Relaxed structures: β-Al0.25In0.25Ga1.5O3/β-Al1.5In0.5O3 on β-Al0.5Ga1.5O3(010)

Each layer is strained to the substrate's lattice, and an alloy is one ordered cell. In a superlattice, the layers' middles were held while the interfaces relaxed.

A superlattice of the two layers (Al25Ga20In11O84), relaxed in r2SCAN:
140
Lattice="5.761 0 0 -2.9107 11.788 0 0 0 21.6017" pbc="T T T"
In -0.09 7.812 0.043
O 0.142 9.942 0
O 2.693 9.969 0.009
O 4.282 0.004 1.546
Ga 1.26 1.744 1.529
O 4.294 3.865 1.538
Al 1.532 9.984 1.545
O -1.459 11.639 1.508
O 1.481 3.755 1.562
Ga 0.02 4.858 1.552
Ga 2.866 7.08 1.591
O 1.334 8.088 1.632
O -1.328 7.96 1.711
Ga 4.274 0.942 3.115
O 0.11 1.827 3.095
O 2.668 1.856 3.108
In 2.967 3.986 3.112
O 0.066 5.913 3.075
O 2.821 6.092 3.13
Ga -0.065 7.862 3.146
O 0.159 9.817 3.116
O 2.629 9.888 3.111
Ga -1.487 10.684 3.087
Ga 1.264 1.768 4.653
O 1.484 3.79 4.653
O 4.332 3.911 4.653
Ga 0.043 4.935 4.653
Ga 2.889 7.123 4.653
O -1.252 7.944 4.653
O 1.291 8.042 4.653
Al 1.491 9.917 4.653
O -1.47 11.649 4.653
O 1.357 11.732 4.653
Ga 4.267 0.932 6.205
O 0.103 1.819 6.205
O 2.674 1.873 6.205
In 2.973 4.02 6.205
O 0.085 5.932 6.205
O 2.861 6.136 6.205
Ga -0.076 7.85 6.205
O 0.15 9.796 6.205
O 2.628 9.836 6.205
Ga -1.5 10.665 6.205
O -1.24 7.909 7.742
Ga 1.247 1.765 7.768
O 1.472 3.781 7.751
O 4.335 3.909 7.759
Ga 0.041 4.947 7.785
Ga 2.892 7.112 7.753
O 1.303 8.049 7.764
Al 1.494 9.948 7.771
O -1.461 11.66 7.751
O 1.361 11.763 7.767
Ga 4.287 0.952 9.331
In 2.954 3.979 9.3
O 2.822 6.084 9.273
Ga -0.05 7.85 9.261
O 0.158 9.827 9.29
O 2.632 9.923 9.304
Ga -1.479 10.714 9.332
O 0.148 1.796 9.374
O 2.664 1.854 9.368
O 0.087 5.869 9.402
O -1.322 7.962 10.686
O 1.421 3.717 10.846
O 4.312 3.953 10.849
Ga 2.875 7.077 10.811
O 1.346 8.095 10.764
O 4.278 0.024 10.914
Al 1.299 1.74 10.885
Al 0.037 4.817 10.852
Al 1.53 9.999 10.867
O -1.453 11.689 10.898
In -0.074 7.785 12.349
Al 4.301 0.987 12.402
O 0.143 1.754 12.398
O 2.707 1.844 12.376
In 2.921 4.005 12.378
O 0.094 5.658 12.417
O 2.82 6.155 12.423
O 0.141 9.932 12.395
O 2.703 9.972 12.386
Al -1.464 10.765 12.405
O 4.289 0.097 13.929
Al 1.285 1.722 13.93
O 1.414 3.665 13.921
O 4.278 3.888 13.93
Al 0.01 4.735 13.932
Al 2.847 7.07 13.94
O -1.418 7.914 13.916
O 1.43 8.115 13.917
Al 1.551 10.052 13.931
O -1.444 11.677 13.923
Al 4.302 0.994 15.462
O 0.15 1.745 15.462
O 2.7 1.832 15.462
In 2.896 3.989 15.462
O 0.076 5.639 15.462
O 2.774 6.149 15.462
In -0.046 7.799 15.462
O 0.15 9.956 15.462
O 2.7 10.043 15.462
Al -1.452 10.794 15.462
O 4.287 0.11 16.997
Al 1.289 1.716 16.997
O 1.404 3.666 16.997
O 4.271 3.897 16.997
Al 0.004 4.738 16.997
Al 2.847 7.05 16.997
O -1.42 7.891 16.997
O 1.446 8.122 16.997
Al 1.561 10.072 16.997
O -1.437 11.678 16.997
Al 4.304 1 18.517
O 0.151 1.751 18.522
O 2.7 1.832 18.533
In 2.9 4.003 18.53
O 0.075 5.646 18.515
O 2.784 6.161 18.536
In -0.055 7.794 18.54
O 0.15 9.944 18.515
O 2.708 10.014 18.52
Al -1.451 10.778 18.525
O 4.288 0.048 20.002
Al 1.309 1.722 20.034
Al 0.01 4.736 20.038
O 1.419 3.686 20.052
O 4.281 3.892 20.055
Al 2.846 7.077 20.06
O -1.435 7.948 20.077
O 1.423 8.113 20.078
Al 1.561 10.028 20.05
O -1.453 11.666 20.063
O 0.151 1.806 21.538
O 2.659 1.864 21.545
O 0.086 5.708 21.513
Ga 4.284 0.975 21.583
In 2.92 4.015 21.6
O 2.831 6.163 21.578
Al -1.47 10.753 21.58
